Relaxed structures from a DFT study of interstitial O in amorphous In-Zn oxide (In:Zn = 1:1)

They can include metastable forms and reference structures, such as a clean host or a free molecule. Learned potentials proposed many of the starting structures, and made any amorphous part.

A periodic cell (In36O91Zn36), relaxed in r2SCAN:
163
Lattice="12.6765 0 0 0 12.6765 0 0 0 12.6765" pbc="T T T"
O 12.599 1.514 0.047
O 11.847 4.936 0.091
Zn 12.476 10.928 0.093
O 11.431 9.207 0.191
Zn 1.777 1.762 0.478
O 8.644 5.034 0.599
Zn 6.644 10.511 0.608
In 1.09 5.296 0.848
O 0.834 7.463 0.871
O 5.673 6.657 0.97
In 4.387 4.987 1.116
Zn 7.645 6.51 1.404
O 3.493 9.794 1.386
Zn 10.402 4.992 1.459
O 9.632 0.321 1.644
Zn 11.619 0.984 1.638
Zn 2.363 8.239 1.69
O 2.169 0.339 1.76
O 4.794 1.299 1.784
O 10.925 3.03 1.794
O 1.799 3.241 1.832
Zn 11.88 8.079 1.775
O 12.205 11.711 1.828
In 3.882 11.931 1.77
O 7.495 2.411 1.934
O 9.002 9.545 1.861
O 7.538 9.468 2.051
O 5.943 11.508 2.083
Zn 6.645 0.683 2.272
O 10.53 6.765 2.293
O 3.315 6.541 2.395
Zn 9.391 2.164 2.598
Zn 5.095 7.49 2.559
In 10.347 11.164 2.595
Zn 3.418 2.47 2.675
O 0.468 5.492 2.789
O 4.821 3.983 2.925
Zn 0.977 12.395 3.04
In 0.131 3.401 3.259
O 7.631 6.84 3.298
O 11.23 9.289 3.299
Zn 6.792 3.46 3.414
In 9.341 8.132 3.504
O 12.433 1.329 3.556
O 1.732 8.559 3.555
O 5.078 8.825 3.834
Zn 11.487 6.097 3.93
Zn 3.269 9.68 3.897
In 6.587 10.415 3.878
In 1.954 6.357 4.087
O 3.652 11.611 4.077
O 6.781 0.017 4.22
O 11.121 4.233 4.186
O 8.586 2.612 4.329
Zn 0.196 9.504 4.341
O 10.116 12.105 4.437
O 3.475 1.94 4.529
O 8.416 9.673 4.694
O 0.68 11.409 4.667
Zn 4.568 4.6 4.805
In 4.886 0.545 4.906
O 1.379 4.18 4.941
O 6.498 4.494 5.013
O 9.888 6.886 5.14
In 7.914 6.039 5.226
O 0.155 6.746 5.212
In 11.868 0.345 5.353
O 3.76 6.283 5.412
In 8.141 0.995 5.554
In 10.079 3.511 5.721
In 4.814 8.222 5.932
O 6.025 10.098 5.947
O 3.004 9.4 5.971
In 9.62 10.823 6.006
In 2.403 11.522 6
In 2.173 2.68 6.054
O 1.139 0.872 6.221
O 12.569 9.111 6.239
O 10.211 1.53 6.307
Zn 11.203 7.723 6.304
O 6.353 1.901 6.429
Zn 0.34 5.185 6.377
O 6.775 7.366 6.37
O 8.668 4.683 6.733
Zn 7.724 9.025 6.708
O 3.947 3.57 6.751
Zn 1.609 8.227 6.757
O 4.352 12.531 6.821
Zn 6.879 3.797 6.92
O 8.147 12.091 6.955
O 11.48 4.291 7.143
O 11.107 11.892 7.094
O 9.65 9.094 7.173
O 1.697 6.184 7.451
Zn 12.247 10.421 7.533
In 3.714 5.515 7.635
In 6.092 11.355 7.575
O 1.322 11.367 7.797
In 4.794 1.87 7.855
O 4.503 7.536 7.975
O 1.319 2.97 8.079
O 5.89 5.002 8.12
Zn 9.955 5.479 8.084
O 11.438 6.945 8.123
In 9.819 0.593 8.238
In 1.021 0.736 8.337
In 6.557 7.081 8.526
O 6.763 9.477 8.549
O 8.419 2.093 8.677
O 1.702 8.608 8.735
O 3.076 1.304 8.914
In 12.107 3.402 8.92
O 8.611 6.75 8.931
Zn 0.584 6.986 8.867
O 11.71 1.289 9.134
In 10.166 8.264 9.134
Zn 3.6 8.617 9.277
O 11.794 9.911 9.381
O 6.033 12.205 9.47
O 3.522 4.888 9.736
O 5.483 2.361 9.768
O 10.549 4.551 9.797
In 1.229 10.395 9.763
Zn 7.129 1.164 9.855
O 3.413 10.544 9.932
Zn 9.234 3.129 10.04
O 8.969 12.334 9.952
In 2.397 3.154 10.105
In 5.679 4.422 10.238
Zn 10.456 11.036 10.192
O 9.121 9.571 10.328
In 7.254 10.608 10.344
O 1.239 12.508 10.3
In 3.434 12.62 10.429
O 6.268 6.472 10.531
O 0.45 3.453 10.728
O 7.771 4.214 10.732
O 0.708 6.68 10.763
Zn 12.3 0.699 11.011
Zn 11.639 5.733 11.025
Zn 2.704 6.306 10.986
In 8.468 6.167 11.073
O 10.351 7.209 11.089
O 3.732 7.922 11.16
O 3.08 1.88 11.67
O 11.125 11.98 11.73
O 9.706 2.314 11.82
Zn 0.285 8.258 11.845
O 5.821 9.67 11.755
O 1.286 9.978 11.848
O 7.122 1.255 11.924
Zn 5.779 7.71 11.924
In 3.649 9.913 11.969
In 9.17 0.235 12.171
In 9.446 9.007 12.341
O 8.215 11.023 12.294
O 4.284 12.113 12.265
In 5.065 1.64 12.376
Zn 11.483 3.065 12.381
O 5.556 3.745 12.429
O 2.804 5.057 12.454
O 7.907 7.655 12.491
In 7.769 3.237 12.644

A periodic cell (In36O91Zn36), relaxed in HSE06:
163
Lattice="12.6765 0 0 0 12.6765 0 0 0 12.6765" pbc="T T T"
O 12.589 1.53 0.06
O 11.827 4.92 0.104
Zn 12.482 10.921 0.1
O 11.408 9.2 0.171
Zn 1.778 1.715 0.531
Zn 6.653 10.544 0.586
O 8.586 5.021 0.665
In 1.061 5.265 0.86
O 5.639 6.781 0.935
O 0.777 7.428 0.867
In 4.416 5.093 1.043
Zn 7.594 6.547 1.423
O 3.636 9.602 1.367
Zn 10.364 4.991 1.471
O 2.091 0.106 1.608
O 9.633 0.302 1.648
Zn 11.622 0.959 1.652
O 4.742 1.308 1.738
Zn 2.247 8.258 1.682
O 10.906 3.025 1.836
Zn 11.831 8.073 1.754
O 12.175 11.681 1.839
In 3.891 11.92 1.76
O 7.484 2.389 1.936
O 1.812 3.184 1.872
O 8.989 9.544 1.87
O 7.558 9.523 2.048
O 5.923 11.505 2.085
Zn 6.588 0.693 2.273
O 10.549 6.742 2.327
Zn 4.843 7.871 2.268
O 3.3 6.554 2.413
Zn 9.375 2.123 2.606
In 10.335 11.149 2.598
Zn 3.497 2.575 2.707
O 4.897 4.062 2.797
O 0.487 5.447 2.803
Zn 0.974 12.359 3.032
In 0.159 3.374 3.304
O 7.73 6.833 3.312
O 11.227 9.281 3.293
Zn 6.854 3.465 3.418
In 9.373 8.136 3.522
O 12.462 1.307 3.559
O 1.725 8.594 3.555
O 5.073 8.875 3.834
In 6.6 10.418 3.881
Zn 11.482 6.057 3.953
Zn 3.255 9.709 3.963
In 1.92 6.386 4.074
O 3.612 11.646 4.073
O 6.751 0.031 4.23
O 11.161 4.191 4.244
O 8.571 2.603 4.345
Zn 4.723 5.108 4.39
Zn 0.174 9.517 4.353
O 10.17 12.076 4.433
O 3.512 1.956 4.525
O 8.429 9.688 4.693
O 0.684 11.407 4.684
In 4.865 0.537 4.934
O 6.489 4.575 4.948
O 1.396 4.147 4.971
In 7.962 6.06 5.233
O 0.169 6.729 5.214
O 9.918 6.9 5.161
In 11.889 0.336 5.355
O 3.743 6.352 5.393
In 8.094 1.021 5.591
In 10.079 3.49 5.749
In 4.836 8.257 5.928
O 6.039 10.105 5.943
O 3.019 9.43 5.995
In 9.623 10.847 6.003
In 2.38 11.541 6.029
In 2.238 2.672 6.07
O 1.179 0.859 6.225
O 12.592 9.107 6.248
O 10.198 1.51 6.298
Zn 11.231 7.725 6.322
Zn 0.355 5.154 6.378
O 6.788 7.373 6.352
O 6.332 1.907 6.462
O 8.645 4.663 6.706
Zn 7.753 9.022 6.704
Zn 6.777 3.829 6.836
Zn 1.632 8.231 6.765
O 4.362 12.512 6.837
O 8.149 12.093 6.934
O 3.893 3.453 7.02
O 11.115 11.898 7.094
O 11.475 4.284 7.164
O 9.673 9.127 7.177
O 1.728 6.162 7.451
Zn 12.236 10.413 7.544
In 3.732 5.472 7.629
In 6.116 11.339 7.568
O 1.308 11.365 7.819
In 4.798 1.781 7.941
O 4.509 7.527 7.942
O 1.292 2.906 8.085
O 5.883 5.022 8.105
Zn 9.955 5.46 8.085
O 11.439 6.943 8.131
In 9.835 0.59 8.241
In 1.012 0.725 8.345
In 6.561 7.081 8.497
O 6.782 9.462 8.535
O 8.452 2.067 8.712
O 1.705 8.599 8.733
In 12.116 3.391 8.933
O 8.614 6.75 8.907
Zn 0.593 6.971 8.853
O 3.061 1.242 8.985
O 11.707 1.291 9.142
In 10.166 8.252 9.13
Zn 3.602 8.611 9.252
O 11.803 9.888 9.393
O 6.121 12.187 9.432
O 5.495 2.347 9.822
O 10.556 4.528 9.797
O 3.538 4.871 9.759
In 1.223 10.365 9.773
Zn 7.155 1.151 9.878
O 3.388 10.55 9.946
O 9.012 12.319 9.953
In 2.409 3.132 10.064
Zn 9.237 3.125 10.07
In 5.695 4.419 10.212
Zn 10.478 11.019 10.217
O 9.132 9.554 10.328
In 7.289 10.605 10.319
O 1.17 12.47 10.316
O 6.293 6.467 10.491
In 3.291 12.605 10.546
O 0.493 3.488 10.706
O 7.78 4.226 10.753
O 0.7 6.677 10.751
Zn 12.27 0.718 11.026
Zn 11.646 5.705 11.025
Zn 2.69 6.292 10.975
In 8.466 6.174 11.051
O 10.343 7.183 11.074
O 3.749 7.908 11.119
O 3.067 1.873 11.69
O 5.856 9.684 11.719
Zn 0.262 8.245 11.837
O 11.124 11.98 11.752
O 9.676 2.3 11.855
Zn 5.81 7.728 11.852
O 1.297 9.948 11.863
In 3.686 9.877 11.945
O 7.103 1.258 11.951
In 9.176 0.226 12.179
In 5.057 1.69 12.342
In 9.434 9.005 12.335
O 8.232 11.023 12.278
O 4.262 12.046 12.28
O 5.552 3.785 12.404
Zn 11.429 3.051 12.466
O 2.779 5.101 12.492
O 7.925 7.642 12.48
In 7.752 3.243 12.658

A periodic cell (In36O91Zn36, charge -1, net moment 1 μB), relaxed in r2SCAN:
163
Lattice="12.6765 0 0 0 12.6765 0 0 0 12.6765" pbc="T T T"
O 12.608 1.596 0.054
O 11.601 9.156 0.141
Zn 12.533 10.92 0.061
O 11.755 4.982 0.167
Zn 1.795 1.759 0.51
O 8.637 5.006 0.682
In 1.023 5.271 0.895
Zn 7.128 10.247 0.851
O 5.638 6.65 0.975
O 0.95 7.437 0.98
In 4.343 4.99 1.097
Zn 7.624 6.467 1.363
O 3.426 9.839 1.465
O 9.729 0.386 1.622
Zn 11.688 0.95 1.635
O 8.989 9.742 1.645
Zn 10.315 5.002 1.668
O 2.384 0.424 1.83
O 4.958 1.233 1.754
O 1.843 3.275 1.839
Zn 2.525 8.152 1.835
Zn 11.993 8.156 1.823
O 12.308 11.687 1.803
In 4.102 11.894 1.795
O 7.566 2.379 1.895
O 11.027 3.075 2.041
O 6.251 11.377 2.101
O 10.471 6.972 2.17
Zn 6.792 0.62 2.278
In 10.367 11.181 2.512
Zn 9.415 2.143 2.631
Zn 3.459 2.321 2.634
O 3.403 6.429 2.554
Zn 5.301 7.489 2.655
O 4.842 3.88 2.828
O 0.278 5.395 2.841
Zn 1.124 12.3 2.987
O 7.443 7.138 3.171
In 0.245 3.314 3.289
In 9.249 8.385 3.276
O 11.3 9.365 3.292
O 12.645 1.154 3.413
Zn 6.832 3.392 3.38
O 1.742 8.396 3.663
Zn 11.302 6.151 3.823
O 4.994 8.854 3.876
O 9.779 4.965 3.957
Zn 3.143 9.788 3.99
O 4.207 11.568 4.013
In 6.288 10.636 4.098
In 1.852 6.322 4.151
O 6.762 0.177 4.287
O 8.518 2.552 4.319
Zn 4.617 4.99 4.382
Zn 0.239 9.508 4.356
O 1.443 11.083 4.401
O 10.35 12.143 4.378
O 3.323 1.893 4.513
O 8.325 9.97 4.484
O 6.479 4.608 4.843
In 8.078 5.998 4.941
In 4.883 0.725 4.989
O 1.529 4.339 4.959
O 11.973 2.85 5.112
O 12.537 6.674 5.166
O 9.571 7.51 5.199
In 11.749 0.734 5.377
O 3.766 6.293 5.454
In 10.036 3.594 5.552
In 7.974 1.161 5.751
In 4.858 8.198 5.937
In 9.551 11.034 5.939
In 2.09 2.687 6.05
O 3.103 9.462 6.078
O 6.129 9.981 6.103
O 1.147 0.768 6.199
Zn 11.213 7.803 6.231
Zn 8.056 8.735 6.178
In 2.502 11.554 6.175
O 6.809 7.284 6.292
O 12.646 9.154 6.26
O 9.959 1.633 6.415
O 6.196 2.068 6.443
Zn 0.308 5.199 6.38
O 8.623 4.74 6.674
Zn 6.752 4.013 6.794
Zn 1.699 8.349 6.867
O 4.379 12.522 6.866
O 3.772 3.463 7.005
O 11.133 12.05 7.044
O 8.072 12.146 7.009
O 11.361 4.431 7.115
O 9.6 9.373 7.211
O 1.638 6.263 7.401
Zn 12.147 10.494 7.5
In 3.674 5.502 7.593
In 6.145 11.211 7.715
O 1.278 11.348 7.857
In 4.732 1.845 7.966
O 1.166 2.936 8.032
Zn 9.876 5.552 8.022
O 4.448 7.528 7.961
O 5.828 5.063 8.118
O 11.366 7.052 8.082
In 9.781 0.64 8.282
In 0.918 0.723 8.337
In 6.53 7.199 8.473
O 8.34 2.12 8.742
O 1.738 8.594 8.828
In 12.017 3.45 8.894
O 8.589 6.833 8.871
Zn 0.514 7.036 8.854
O 6.44 9.413 8.912
O 2.96 1.29 8.963
In 10.101 8.381 9.105
O 11.668 1.348 9.18
Zn 3.702 8.685 9.305
O 11.748 9.964 9.365
O 6.051 12.211 9.519
O 3.469 4.915 9.739
O 10.481 4.614 9.752
In 1.203 10.376 9.789
Zn 7.102 1.157 9.883
O 5.408 2.368 9.861
O 3.414 10.574 9.99
O 9.055 12.406 9.987
In 2.335 3.177 10.074
Zn 9.191 3.175 10.054
In 5.644 4.461 10.213
Zn 10.415 11.047 10.276
O 1.139 12.495 10.337
O 6.258 6.514 10.496
O 9.089 9.58 10.47
In 3.294 12.636 10.515
In 7.114 10.562 10.555
O 0.404 3.603 10.686
O 7.742 4.277 10.746
O 0.684 6.687 10.756
Zn 12.233 0.741 11.041
Zn 11.627 5.716 11.05
In 8.421 6.23 11
Zn 2.684 6.33 10.97
O 10.326 7.191 11.048
O 3.738 7.945 11.185
O 3.041 1.915 11.679
O 11.136 11.992 11.803
O 7.131 1.35 11.9
O 9.722 2.398 11.856
Zn 5.721 7.682 11.93
Zn 0.466 8.223 11.911
O 1.365 9.984 11.868
In 3.689 9.928 12.047
O 5.854 9.618 12.11
In 9.17 0.327 12.16
In 5.07 1.652 12.332
O 8.081 11.27 12.252
O 4.279 12.132 12.278
O 5.516 3.779 12.412
In 9.62 8.834 12.398
Zn 11.442 3.125 12.49
O 2.739 5.124 12.481
O 7.923 7.661 12.511
In 7.725 3.287 12.65

A periodic cell (In36O91Zn36, charge -1, net moment 1 μB), relaxed in r2SCAN:
163
Lattice="12.6765 0 0 0 12.6765 0 0 0 12.6765" pbc="T T T"
Zn 11.328 3.12 0.025
O 12.6 1.657 0.051
In 7.665 3.262 0.077
O 11.595 9.153 0.135
Zn 12.549 10.914 0.054
O 11.631 4.998 0.203
Zn 1.81 1.736 0.531
Zn 7.124 10.253 0.843
In 0.942 5.266 0.852
O 5.601 6.707 0.942
O 0.907 7.425 0.968
In 4.314 5.038 1.06
Zn 7.546 6.439 1.421
O 3.468 9.782 1.421
O 2.234 0.187 1.622
O 9.813 0.324 1.588
Zn 11.765 0.843 1.6
O 8.218 4.655 1.564
O 8.963 9.705 1.605
O 4.841 1.226 1.759
Zn 11.96 8.142 1.81
Zn 2.478 8.163 1.8
O 12.298 11.591 1.825
In 4.04 11.863 1.775
O 7.571 2.133 1.882
O 1.877 3.24 1.852
Zn 10.158 4.93 1.919
O 11.006 3.064 2.104
O 6.179 11.329 2.097
O 10.429 6.95 2.164
Zn 6.685 0.541 2.288
O 3.393 6.465 2.52
In 10.351 11.132 2.511
Zn 9.431 1.97 2.625
Zn 5.228 7.543 2.616
Zn 3.56 2.493 2.652
O 4.932 3.971 2.763
O 0.309 5.374 2.833
Zn 1.126 12.236 2.988
Zn 7.124 3.601 3.155
O 7.411 7.191 3.219
In 0.267 3.29 3.286
In 9.216 8.379 3.28
O 11.276 9.321 3.298
O 0.009 1.122 3.386
O 1.742 8.399 3.647
Zn 11.394 6.21 3.796
O 4.961 8.875 3.878
O 9.879 5.035 4.041
Zn 3.12 9.789 4.006
O 4.156 11.583 4.011
In 1.907 6.311 4.128
In 6.264 10.633 4.102
O 6.736 0.15 4.3
O 8.613 2.572 4.276
Zn 4.751 5.002 4.372
Zn 0.226 9.478 4.353
O 1.41 11.066 4.43
O 10.354 12.154 4.358
O 3.316 1.923 4.475
O 8.327 10.011 4.459
O 6.587 4.58 4.794
In 4.866 0.748 4.97
O 1.538 4.348 4.957
In 8.108 6.028 4.972
O 12.016 2.817 5.114
O 12.601 6.716 5.16
O 9.56 7.567 5.232
In 11.768 0.721 5.365
O 3.816 6.269 5.423
In 10.084 3.592 5.555
In 7.973 1.201 5.692
In 4.851 8.2 5.92
In 9.539 11.073 5.932
In 2.086 2.689 6.041
O 3.095 9.461 6.084
O 6.13 9.983 6.101
O 1.172 0.758 6.194
Zn 11.225 7.806 6.211
Zn 8.048 8.775 6.183
In 2.506 11.56 6.179
O 6.806 7.305 6.275
O 12.63 9.172 6.264
O 9.951 1.642 6.419
O 6.204 2.081 6.434
Zn 0.339 5.219 6.367
O 8.653 4.738 6.676
Zn 6.782 4.011 6.77
O 4.38 12.537 6.848
Zn 1.681 8.35 6.857
O 3.77 3.461 6.997
O 11.137 12.078 7.037
O 8.065 12.198 6.991
O 11.4 4.452 7.104
O 9.567 9.443 7.233
O 1.665 6.27 7.399
Zn 12.142 10.522 7.495
In 3.697 5.496 7.583
In 6.157 11.241 7.694
O 4.442 7.534 7.941
O 1.277 11.356 7.863
In 4.736 1.848 7.955
O 1.165 2.92 8.026
Zn 9.915 5.573 7.984
O 5.86 5.067 8.102
O 11.378 7.074 8.059
In 0.918 0.732 8.338
In 9.765 0.667 8.286
In 6.524 7.236 8.428
O 8.358 2.162 8.803
O 8.607 6.893 8.772
Zn 0.515 7.031 8.849
O 1.718 8.603 8.818
In 12.018 3.467 8.886
O 6.466 9.442 8.89
O 2.968 1.291 8.964
In 10.127 8.435 9.08
O 11.664 1.373 9.197
Zn 3.674 8.682 9.278
O 11.736 9.991 9.364
O 6.046 12.238 9.495
O 10.45 4.619 9.733
O 3.501 4.926 9.736
O 5.413 2.411 9.833
In 1.197 10.383 9.789
Zn 7.08 1.184 9.878
O 3.413 10.57 9.979
O 9.057 12.396 9.985
In 2.346 3.195 10.063
Zn 9.187 3.19 10.143
In 5.675 4.474 10.214
Zn 10.409 11.044 10.322
O 1.13 12.504 10.34
O 6.294 6.533 10.435
O 9.083 9.557 10.528
In 7.128 10.592 10.537
In 3.284 12.635 10.517
O 0.436 3.753 10.635
In 8.466 6.284 10.818
O 0.685 6.697 10.751
O 7.792 4.338 10.929
Zn 11.663 5.649 11.037
Zn 2.668 6.325 10.952
O 10.386 7.189 10.973
Zn 12.234 0.769 11.052
O 3.751 7.929 11.15
O 3.027 1.914 11.67
O 11.147 12.017 11.815
O 7.089 1.38 11.87
Zn 5.719 7.653 11.883
Zn 0.448 8.225 11.895
O 1.369 9.972 11.857
O 9.658 2.425 11.954
In 3.728 9.911 12.016
O 5.91 9.57 12.082
In 9.149 0.341 12.165
O 4.315 12.115 12.249
In 5.045 1.646 12.337
O 7.999 11.347 12.257
O 5.48 3.787 12.403
In 9.639 8.726 12.413
O 2.683 5.129 12.476
O 8.036 7.429 12.532

A periodic cell (In36O91Zn36, charge -1, net moment 1 μB), relaxed in HSE06:
163
Lattice="12.6765 0 0 0 12.6765 0 0 0 12.6765" pbc="T T T"
O 12.598 1.662 0.046
Zn 11.326 3.13 0.028
In 7.659 3.258 0.072
O 11.58 9.15 0.128
Zn 12.534 10.911 0.057
O 11.668 4.999 0.184
Zn 1.805 1.754 0.517
Zn 7.133 10.28 0.833
In 0.948 5.302 0.85
O 5.596 6.699 0.949
O 0.913 7.446 0.97
In 4.319 5.03 1.071
Zn 7.543 6.442 1.417
O 3.45 9.809 1.395
O 9.815 0.311 1.593
Zn 11.754 0.847 1.582
O 8.21 4.653 1.551
O 8.988 9.715 1.605
O 2.293 0.304 1.73
O 4.871 1.213 1.741
O 1.869 3.256 1.842
Zn 11.947 8.134 1.797
Zn 2.483 8.175 1.818
O 12.327 11.621 1.832
In 4.041 11.869 1.77
O 7.58 2.134 1.877
Zn 10.14 4.933 1.943
O 11.006 3.083 2.095
O 6.186 11.319 2.107
O 10.428 6.942 2.187
Zn 6.687 0.541 2.306
O 3.397 6.466 2.535
In 10.387 11.128 2.505
Zn 9.433 1.977 2.617
Zn 3.536 2.432 2.646
Zn 5.231 7.518 2.641
O 4.897 3.949 2.756
O 0.315 5.401 2.827
Zn 1.134 12.27 3.013
Zn 7.117 3.595 3.149
In 0.275 3.328 3.242
O 7.431 7.188 3.219
In 9.22 8.389 3.274
O 11.288 9.322 3.286
O 12.611 1.171 3.429
O 1.755 8.401 3.662
Zn 11.382 6.22 3.827
O 4.968 8.865 3.892
Zn 3.125 9.797 4.034
O 4.171 11.576 3.987
O 9.889 5.012 4.058
In 1.905 6.312 4.128
In 6.257 10.623 4.102
O 6.724 0.146 4.313
O 8.608 2.552 4.283
Zn 4.733 4.968 4.378
Zn 0.236 9.488 4.355
O 10.383 12.088 4.372
O 3.339 1.922 4.497
O 8.308 9.989 4.476
O 1.412 11.089 4.456
O 6.586 4.593 4.775
O 1.499 4.324 4.942
In 4.853 0.71 4.976
O 12.001 2.745 5.036
In 8.114 6.022 4.966
O 12.619 6.725 5.164
O 9.575 7.55 5.206
In 11.754 0.654 5.403
O 3.804 6.26 5.426
In 10.058 3.575 5.566
In 7.956 1.199 5.699
In 4.85 8.2 5.926
In 9.515 11.061 5.94
In 2.093 2.686 6.03
O 3.099 9.469 6.099
O 6.099 9.998 6.098
O 1.148 0.765 6.199
Zn 11.226 7.814 6.226
Zn 8.06 8.748 6.164
In 2.486 11.551 6.207
O 6.802 7.305 6.277
O 12.629 9.182 6.264
O 9.955 1.62 6.399
O 6.202 2.079 6.439
Zn 0.343 5.237 6.378
O 8.646 4.737 6.662
Zn 6.775 4.024 6.761
O 4.351 12.541 6.847
Zn 1.675 8.354 6.856
O 3.764 3.474 6.989
O 8.06 12.196 6.975
O 11.427 4.386 7.059
O 11.105 12.055 7.053
O 9.575 9.424 7.22
O 1.672 6.272 7.416
Zn 12.126 10.508 7.516
In 3.698 5.501 7.588
In 6.176 11.225 7.694
In 4.724 1.863 7.936
O 4.444 7.536 7.937
O 1.257 11.374 7.874
O 1.188 2.906 8.003
Zn 9.914 5.549 7.991
O 5.85 5.075 8.102
O 11.368 7.073 8.065
In 0.933 0.746 8.342
In 9.778 0.68 8.286
In 6.518 7.234 8.429
O 8.387 2.163 8.811
O 8.587 6.899 8.789
O 1.709 8.624 8.815
In 12.048 3.466 8.86
Zn 0.508 7.05 8.853
O 6.485 9.433 8.882
O 2.984 1.29 8.975
In 10.111 8.42 9.079
O 11.68 1.381 9.171
Zn 3.656 8.683 9.278
O 11.736 9.974 9.377
O 6.097 12.21 9.482
O 10.488 4.596 9.716
O 3.509 4.913 9.738
O 5.434 2.422 9.789
In 1.193 10.396 9.788
Zn 7.087 1.185 9.868
In 2.37 3.183 10.046
O 3.403 10.587 9.985
O 9.099 12.416 9.983
Zn 9.197 3.203 10.157
In 5.683 4.469 10.207
Zn 10.413 11.039 10.329
O 1.131 12.517 10.336
O 6.276 6.528 10.435
O 9.087 9.555 10.525
In 7.128 10.573 10.532
In 3.259 12.641 10.534
O 0.472 3.712 10.598
In 8.433 6.306 10.822
O 0.682 6.698 10.751
O 7.799 4.354 10.941
Zn 12.228 0.781 11.038
Zn 11.645 5.663 11.03
Zn 2.669 6.314 10.955
O 10.356 7.183 10.972
O 3.739 7.941 11.148
O 3.048 1.919 11.667
O 1.356 9.986 11.841
O 11.151 12.029 11.818
O 7.081 1.389 11.863
Zn 5.695 7.652 11.889
Zn 0.456 8.235 11.896
O 9.651 2.419 11.967
In 3.733 9.921 12.005
O 5.909 9.575 12.07
In 9.155 0.34 12.158
O 8.006 11.353 12.231
In 5.052 1.646 12.345
O 4.287 12.118 12.25
O 5.48 3.782 12.394
In 9.633 8.729 12.403
O 2.693 5.161 12.507
O 8.036 7.444 12.535

A periodic cell (In36O90Zn36), relaxed in r2SCAN:
162
Lattice="12.6765 0 0 0 12.6765 0 0 0 12.6765" pbc="T T T"
O 12.625 1.575 0.096
In 7.741 3.242 0.078
Zn 12.539 10.921 0.115
O 11.637 4.982 0.219
O 11.551 9.17 0.165
Zn 1.819 1.733 0.536
In 0.958 5.288 0.846
Zn 7.095 10.287 0.885
O 5.607 6.648 0.965
O 0.881 7.433 0.957
In 4.298 4.995 1.073
Zn 7.575 6.403 1.411
O 3.426 9.816 1.484
O 9.776 0.33 1.619
O 8.276 4.635 1.558
Zn 11.704 0.959 1.687
O 8.933 9.714 1.654
O 4.898 1.201 1.788
O 1.879 3.277 1.828
Zn 10.23 4.886 1.84
Zn 11.925 8.118 1.812
Zn 2.439 8.172 1.79
In 4.006 11.884 1.827
O 2.306 0.391 1.869
O 7.569 2.13 1.913
O 12.312 11.697 1.858
O 11.041 3.034 2.133
O 10.43 6.894 2.207
O 6.129 11.304 2.175
Zn 6.705 0.518 2.344
O 3.349 6.486 2.527
In 10.371 11.131 2.498
Zn 5.259 7.461 2.649
Zn 9.422 2.008 2.66
Zn 3.507 2.384 2.652
O 4.88 3.928 2.777
O 0.339 5.412 2.837
Zn 1.07 12.37 3.072
In 0.269 3.317 3.228
Zn 7.021 3.555 3.153
O 7.425 7.122 3.226
In 9.214 8.35 3.28
O 11.261 9.308 3.292
O 12.552 1.304 3.619
O 1.699 8.512 3.634
Zn 11.377 6.194 3.837
O 5.009 8.818 3.896
Zn 3.208 9.693 3.95
O 9.97 4.904 4.09
In 1.855 6.356 4.135
O 3.944 11.56 4.107
In 6.283 10.582 4.155
O 6.702 0.084 4.346
O 8.574 2.53 4.337
Zn 4.697 4.934 4.406
Zn 0.183 9.554 4.386
O 10.285 12.046 4.386
O 3.35 1.963 4.531
O 8.279 9.889 4.538
O 0.853 11.398 4.71
O 6.55 4.546 4.795
In 8.111 5.95 4.948
In 4.862 0.741 5.029
O 1.178 4.143 5.008
O 12.631 6.718 5.167
O 9.59 7.462 5.204
In 11.914 0.335 5.388
O 3.708 6.208 5.41
In 10.023 3.539 5.636
In 8.016 1.12 5.704
In 4.826 8.173 5.944
O 3.041 9.442 6.021
In 9.506 10.97 5.972
In 2.137 2.719 6.121
O 6.045 9.98 6.141
In 2.48 11.545 6.124
Zn 11.205 7.801 6.242
Zn 8.071 8.636 6.188
O 1.149 0.883 6.311
O 10.241 1.58 6.298
O 6.771 7.25 6.276
O 12.631 9.127 6.293
Zn 0.274 5.269 6.449
O 6.239 2.031 6.458
O 8.617 4.714 6.693
Zn 6.748 3.982 6.783
Zn 1.682 8.33 6.883
O 4.358 12.533 6.891
O 3.846 3.482 6.981
O 8.094 12.178 7.016
O 11.419 4.293 7.064
O 11.094 11.934 7.097
O 9.573 9.316 7.226
O 1.656 6.252 7.428
In 3.68 5.481 7.646
Zn 12.2 10.456 7.559
In 6.106 11.225 7.73
O 4.418 7.509 7.94
O 1.306 11.367 7.873
In 4.773 1.851 7.993
Zn 9.9 5.526 8.006
O 5.854 5.05 8.135
O 11.389 7.011 8.07
O 1.261 3.01 8.174
In 9.867 0.661 8.256
In 1.004 0.749 8.415
In 6.509 7.199 8.446
O 8.457 2.161 8.716
O 8.587 6.877 8.801
O 1.759 8.597 8.844
In 12.043 3.446 8.919
Zn 0.522 7.046 8.881
O 6.338 9.409 8.941
O 3.026 1.315 9.025
In 10.14 8.385 9.099
O 11.727 1.34 9.206
Zn 3.748 8.708 9.305
O 11.758 9.941 9.416
O 6.08 12.229 9.529
O 10.497 4.618 9.741
O 5.521 2.386 9.844
O 3.499 4.914 9.779
In 1.235 10.381 9.816
Zn 7.196 1.154 9.855
O 3.44 10.573 10.02
O 9.09 12.45 9.982
Zn 9.208 3.183 10.126
In 2.331 3.213 10.183
In 5.694 4.451 10.252
Zn 10.396 11.04 10.287
O 1.188 12.493 10.384
O 6.27 6.52 10.47
O 9.05 9.564 10.468
In 3.347 12.634 10.546
In 7.087 10.555 10.567
O 0.356 3.597 10.786
O 0.67 6.679 10.778
O 7.828 4.332 10.93
In 8.433 6.308 10.852
Zn 2.681 6.355 10.971
O 10.353 7.224 11.008
Zn 12.256 0.697 11.079
Zn 11.604 5.714 11.073
O 3.758 7.942 11.182
O 3.081 1.91 11.723
O 11.139 11.969 11.815
O 7.16 1.356 11.876
O 9.737 2.423 11.924
Zn 5.714 7.647 11.93
Zn 0.397 8.243 11.895
O 1.358 9.971 11.895
O 5.886 9.573 12.137
In 3.709 9.911 12.068
In 9.185 0.325 12.177
O 8.059 11.277 12.265
O 4.298 12.104 12.317
In 5.114 1.63 12.372
Zn 11.536 3.126 12.394
O 5.522 3.763 12.427
In 9.576 8.835 12.403
O 2.69 5.111 12.458
O 8.014 7.474 12.554
